Relaxed surfaces of ScHf2N3 (P-3m1)

Miller indices refer to the conventional cell with roughly a = 3.2 Å, c = 7.8 Å. A slab's termination, or an adsorbate's site, needn't be the most stable one. Unless it was free, the lattice is the bulk crystal's, which may come from another functional.

A (10-12) slab with O added as an adsorbate (16 Hf, 24 N, 1 O and 8 Sc atoms), relaxed in RPBE with the first 24 atoms held:
49
Lattice="6.4504 0 0 0 9.6853 0 0 0 21.8696" pbc="T T F"
N 1.613 1.627 6.209
N 4.838 1.627 6.209
N 1.613 4.801 6.241
N 4.838 4.801 6.241
N 1.613 8.124 6.268
N 4.838 8.124 6.268
Hf 0 0.011 6.379
Hf 3.225 0.011 6.379
Hf 0 3.256 6.383
Hf 3.225 3.256 6.383
Sc 0 6.448 6.35
Sc 3.225 6.448 6.35
N 0 0.009 8.462
N 3.225 0.009 8.462
N 0 3.235 8.477
N 3.225 3.235 8.477
N 0 6.468 8.48
N 3.225 6.468 8.48
Hf 1.613 1.629 8.602
Hf 4.838 1.629 8.602
Sc 1.613 4.876 8.6
Sc 4.838 4.876 8.6
Hf 1.613 8.049 8.603
Hf 4.838 8.049 8.603
Hf 0.025 0.011 10.809
Hf 3.2 0.011 10.809
Sc 3.227 3.219 10.779
Sc 6.449 3.219 10.779
Hf 0.026 6.497 10.789
Hf 3.199 6.497 10.789
N 1.613 1.616 10.901
N 4.838 1.613 10.892
N 1.613 4.873 10.911
N 4.838 4.874 10.914
N 1.613 8.077 10.874
N 4.838 8.081 10.939
Sc 1.613 1.64 13.048
Sc 4.838 1.64 13.036
Hf 1.613 4.839 13.007
Hf 4.838 4.835 13
Hf 4.838 8.106 13.032
N 0.003 3.299 13.117
N 3.222 3.299 13.117
N 3.245 6.446 13.1
N 6.43 6.446 13.101
N 3.258 9.679 13.055
N 6.418 9.679 13.056
Hf 1.613 8.103 13.582
O 1.617 8.135 15.388

A (10-12) slab with O added as an adsorbate (16 Hf, 24 N, 1 O and 8 Sc atoms), relaxed in RPBE with the first 24 atoms held:
49
Lattice="6.4504 0 0 0 9.6853 0 0 0 21.8696" pbc="T T F"
N 1.613 1.627 6.209
N 4.838 1.627 6.209
N 1.613 4.801 6.241
N 4.838 4.801 6.241
N 1.613 8.124 6.268
N 4.838 8.124 6.268
Hf 0 0.011 6.379
Hf 3.225 0.011 6.379
Hf 0 3.256 6.383
Hf 3.225 3.256 6.383
Sc 0 6.448 6.35
Sc 3.225 6.448 6.35
N 0 0.009 8.462
N 3.225 0.009 8.462
N 0 3.235 8.477
N 3.225 3.235 8.477
N 0 6.468 8.48
N 3.225 6.468 8.48
Hf 1.613 1.629 8.602
Hf 4.838 1.629 8.602
Sc 1.613 4.876 8.6
Sc 4.838 4.876 8.6
Hf 1.613 8.049 8.603
Hf 4.838 8.049 8.603
Hf 0 0.019 10.798
Sc 0 3.217 10.754
Sc 3.225 3.216 10.757
Hf 0 6.502 10.783
Hf 3.225 6.513 10.796
Hf 3.225 9.672 10.823
N 1.62 1.617 10.872
N 4.831 1.617 10.872
N 1.618 4.868 10.884
N 4.833 4.868 10.884
N 1.619 8.08 11.005
N 4.831 8.08 11.005
N 0 0.151 12.919
N 0 6.307 12.95
Sc 1.608 1.652 13.008
Sc 4.843 1.652 13.008
Hf 1.613 4.821 12.968
Hf 4.838 4.821 12.968
N 0 3.294 13.102
N 3.225 3.291 13.095
N 3.225 6.462 13.196
N 3.225 9.647 13.165
Hf 1.502 8.106 13.309
Hf 4.949 8.106 13.309
O 0 8.086 14.726

A (10-12) slab (16 Hf, 24 N and 8 Sc atoms), relaxed in RPBE with the first 24 atoms held:
48
Lattice="6.4504 0 0 0 9.6853 0 0 0 21.8696" pbc="T T F"
N 1.613 1.627 6.209
N 4.838 1.627 6.209
N 1.613 4.801 6.241
N 4.838 4.801 6.241
N 1.613 8.124 6.268
N 4.838 8.124 6.268
Hf 0 0.011 6.379
Hf 3.225 0.011 6.379
Hf 0 3.256 6.383
Hf 3.225 3.256 6.383
Sc 0 6.448 6.35
Sc 3.225 6.448 6.35
N 0 0.009 8.462
N 3.225 0.009 8.462
N 0 3.235 8.477
N 3.225 3.235 8.477
N 0 6.468 8.48
N 3.225 6.468 8.48
Hf 1.613 1.629 8.602
Hf 4.838 1.629 8.602
Sc 1.613 4.876 8.6
Sc 4.838 4.876 8.6
Hf 1.613 8.049 8.603
Hf 4.838 8.049 8.603
Hf 0 0.042 10.764
Hf 3.225 0.043 10.764
Sc 0 3.218 10.768
Sc 3.225 3.218 10.768
Hf 0 6.466 10.765
Hf 3.225 6.465 10.765
N 1.613 1.624 10.892
N 4.838 1.624 10.892
N 1.613 4.861 10.895
N 4.838 4.861 10.895
N 1.613 8.084 10.909
N 4.838 8.084 10.908
Sc 1.613 1.643 13.021
Sc 4.838 1.642 13.021
Hf 1.613 4.839 12.989
Hf 4.838 4.839 12.989
Hf 1.613 8.086 12.991
Hf 4.838 8.085 12.991
N 0.001 3.295 13.132
N 3.225 3.295 13.132
N 0 9.656 13.108
N 3.225 9.656 13.107
N 0 6.466 13.162
N 3.225 6.466 13.162
